Relaxed structures from a DFT study of a single Cu adatom on Cu(110) under 3% of biaxial compression

They can include metastable forms and reference structures, such as a clean host or a free molecule. Learned potentials proposed many of the starting structures, and made any amorphous part.

A clean slab (Cu84), relaxed in r2SCAN+rVV10 with the first 36 atoms held:
84
Lattice="9.7688 0 0 0 10.3613 0 0 0 23.1" pbc="T T F"
Cu 0 0 2
Cu 2.442 0 2
Cu 4.884 0 2
Cu 7.327 0 2
Cu 0 3.454 2
Cu 2.442 3.454 2
Cu 4.884 3.454 2
Cu 7.327 3.454 2
Cu 0 6.908 2
Cu 2.442 6.908 2
Cu 4.884 6.908 2
Cu 7.327 6.908 2
Cu 1.221 1.727 3.259
Cu 3.663 1.727 3.259
Cu 6.106 1.727 3.259
Cu 8.548 1.727 3.259
Cu 1.221 5.181 3.259
Cu 3.663 5.181 3.259
Cu 6.106 5.181 3.259
Cu 8.548 5.181 3.259
Cu 1.221 8.634 3.259
Cu 3.663 8.634 3.259
Cu 6.106 8.634 3.259
Cu 8.548 8.634 3.259
Cu 0 0 4.518
Cu 2.442 0 4.518
Cu 4.884 0 4.518
Cu 7.327 0 4.518
Cu 0 3.454 4.518
Cu 2.442 3.454 4.518
Cu 4.884 3.454 4.518
Cu 7.327 3.454 4.518
Cu 0 6.908 4.518
Cu 2.442 6.908 4.518
Cu 4.884 6.908 4.518
Cu 7.327 6.908 4.518
Cu 1.221 1.727 5.827
Cu 3.663 1.727 5.827
Cu 6.106 1.727 5.827
Cu 8.548 1.727 5.827
Cu 1.221 5.181 5.827
Cu 3.663 5.181 5.827
Cu 6.106 5.181 5.827
Cu 8.548 5.181 5.827
Cu 1.221 8.634 5.827
Cu 3.663 8.634 5.827
Cu 6.106 8.634 5.827
Cu 8.548 8.634 5.827
Cu 0 0 7.113
Cu 2.442 0 7.113
Cu 4.884 0 7.113
Cu 7.327 0 7.113
Cu 0 3.454 7.113
Cu 2.442 3.454 7.113
Cu 4.884 3.454 7.113
Cu 7.327 3.454 7.113
Cu 0 6.908 7.113
Cu 2.442 6.908 7.113
Cu 4.884 6.908 7.113
Cu 7.327 6.908 7.113
Cu 1.221 1.727 8.437
Cu 3.663 1.727 8.437
Cu 6.106 1.727 8.437
Cu 8.548 1.727 8.437
Cu 1.221 5.181 8.437
Cu 3.663 5.181 8.437
Cu 6.106 5.181 8.437
Cu 8.548 5.181 8.437
Cu 1.221 8.634 8.437
Cu 3.663 8.634 8.437
Cu 6.106 8.634 8.437
Cu 8.548 8.634 8.437
Cu 0 0 9.643
Cu 2.442 0 9.643
Cu 4.884 0 9.643
Cu 7.327 0 9.643
Cu 0 3.454 9.643
Cu 2.442 3.454 9.643
Cu 4.884 3.454 9.643
Cu 7.327 3.454 9.643
Cu 0 6.908 9.643
Cu 2.442 6.908 9.643
Cu 4.884 6.908 9.643
Cu 7.327 6.908 9.643

A clean slab (Cu84), relaxed in PBEsol with the first 36 atoms held:
84
Lattice="9.7776 0 0 0 10.3707 0 0 0 23.1208" pbc="T T F"
Cu 0 0 2.002
Cu 2.444 0 2.002
Cu 4.889 0 2.002
Cu 7.333 0 2.002
Cu 0 3.457 2.002
Cu 2.444 3.457 2.002
Cu 4.889 3.457 2.002
Cu 7.333 3.457 2.002
Cu 0 6.914 2.002
Cu 2.444 6.914 2.002
Cu 4.889 6.914 2.002
Cu 7.333 6.914 2.002
Cu 1.222 1.728 3.262
Cu 3.667 1.728 3.262
Cu 6.111 1.728 3.262
Cu 8.555 1.728 3.262
Cu 1.222 5.185 3.262
Cu 3.667 5.185 3.262
Cu 6.111 5.185 3.262
Cu 8.555 5.185 3.262
Cu 1.222 8.642 3.262
Cu 3.667 8.642 3.262
Cu 6.111 8.642 3.262
Cu 8.555 8.642 3.262
Cu 0 0 4.522
Cu 2.444 0 4.522
Cu 4.889 0 4.522
Cu 7.333 0 4.522
Cu 0 3.457 4.522
Cu 2.444 3.457 4.522
Cu 4.889 3.457 4.522
Cu 7.333 3.457 4.522
Cu 0 6.914 4.522
Cu 2.444 6.914 4.522
Cu 4.889 6.914 4.522
Cu 7.333 6.914 4.522
Cu 1.222 1.728 5.831
Cu 3.667 1.728 5.831
Cu 6.111 1.728 5.831
Cu 8.555 1.728 5.831
Cu 1.222 5.185 5.831
Cu 3.667 5.185 5.831
Cu 6.111 5.185 5.831
Cu 8.555 5.185 5.831
Cu 1.222 8.642 5.831
Cu 3.667 8.642 5.831
Cu 6.111 8.642 5.831
Cu 8.555 8.642 5.831
Cu 0 0 7.117
Cu 2.444 0 7.117
Cu 4.889 0 7.117
Cu 7.333 0 7.117
Cu 0 3.457 7.117
Cu 2.444 3.457 7.117
Cu 4.889 3.457 7.117
Cu 7.333 3.457 7.117
Cu 0 6.914 7.117
Cu 2.444 6.914 7.117
Cu 4.889 6.914 7.117
Cu 7.333 6.914 7.117
Cu 1.222 1.728 8.442
Cu 3.667 1.728 8.442
Cu 6.111 1.728 8.442
Cu 8.555 1.728 8.442
Cu 1.222 5.185 8.442
Cu 3.667 5.185 8.442
Cu 6.111 5.185 8.442
Cu 8.555 5.185 8.442
Cu 1.222 8.642 8.442
Cu 3.667 8.642 8.442
Cu 6.111 8.642 8.442
Cu 8.555 8.642 8.442
Cu 0 0 9.645
Cu 2.444 0 9.645
Cu 4.889 0 9.645
Cu 7.333 0 9.645
Cu 0 3.457 9.645
Cu 2.444 3.457 9.645
Cu 4.889 3.457 9.645
Cu 7.333 3.457 9.645
Cu 0 6.914 9.645
Cu 2.444 6.914 9.645
Cu 4.889 6.914 9.645
Cu 7.333 6.914 9.645

A clean slab (Cu84), relaxed in RPBE with the first 36 atoms held:
84
Lattice="10.0775 0 0 0 10.6888 0 0 0 23.83" pbc="T T F"
Cu 0 0 2.063
Cu 2.519 0 2.063
Cu 5.039 0 2.063
Cu 7.558 0 2.063
Cu 0 3.563 2.063
Cu 2.519 3.563 2.063
Cu 5.039 3.563 2.063
Cu 7.558 3.563 2.063
Cu 0 7.126 2.063
Cu 2.519 7.126 2.063
Cu 5.039 7.126 2.063
Cu 7.558 7.126 2.063
Cu 1.26 1.781 3.362
Cu 3.779 1.781 3.362
Cu 6.298 1.781 3.362
Cu 8.818 1.781 3.362
Cu 1.26 5.344 3.362
Cu 3.779 5.344 3.362
Cu 6.298 5.344 3.362
Cu 8.818 5.344 3.362
Cu 1.26 8.907 3.362
Cu 3.779 8.907 3.362
Cu 6.298 8.907 3.362
Cu 8.818 8.907 3.362
Cu 0 0 4.66
Cu 2.519 0 4.66
Cu 5.039 0 4.66
Cu 7.558 0 4.66
Cu 0 3.563 4.66
Cu 2.519 3.563 4.66
Cu 5.039 3.563 4.66
Cu 7.558 3.563 4.66
Cu 0 7.126 4.66
Cu 2.519 7.126 4.66
Cu 5.039 7.126 4.66
Cu 7.558 7.126 4.66
Cu 1.26 1.781 6.011
Cu 3.779 1.781 6.011
Cu 6.298 1.781 6.011
Cu 8.818 1.781 6.011
Cu 1.26 5.344 6.011
Cu 3.779 5.344 6.011
Cu 6.298 5.344 6.011
Cu 8.818 5.344 6.011
Cu 1.26 8.907 6.011
Cu 3.779 8.907 6.011
Cu 6.298 8.907 6.011
Cu 8.818 8.907 6.011
Cu 0 0 7.337
Cu 2.519 0 7.337
Cu 5.039 0 7.337
Cu 7.558 0 7.337
Cu 0 3.563 7.337
Cu 2.519 3.563 7.337
Cu 5.039 3.563 7.337
Cu 7.558 3.563 7.337
Cu 0 7.126 7.337
Cu 2.519 7.126 7.337
Cu 5.039 7.126 7.337
Cu 7.558 7.126 7.337
Cu 1.26 1.781 8.705
Cu 3.779 1.781 8.705
Cu 6.298 1.781 8.705
Cu 8.818 1.781 8.705
Cu 1.26 5.344 8.705
Cu 3.779 5.344 8.705
Cu 6.298 5.344 8.705
Cu 8.818 5.344 8.705
Cu 1.26 8.907 8.705
Cu 3.779 8.907 8.705
Cu 6.298 8.907 8.705
Cu 8.818 8.907 8.705
Cu 0 0 9.944
Cu 2.519 0 9.944
Cu 5.039 0 9.944
Cu 7.558 0 9.944
Cu 0 3.563 9.944
Cu 2.519 3.563 9.944
Cu 5.039 3.563 9.944
Cu 7.558 3.563 9.944
Cu 0 7.126 9.944
Cu 2.519 7.126 9.944
Cu 5.039 7.126 9.944
Cu 7.558 7.126 9.944
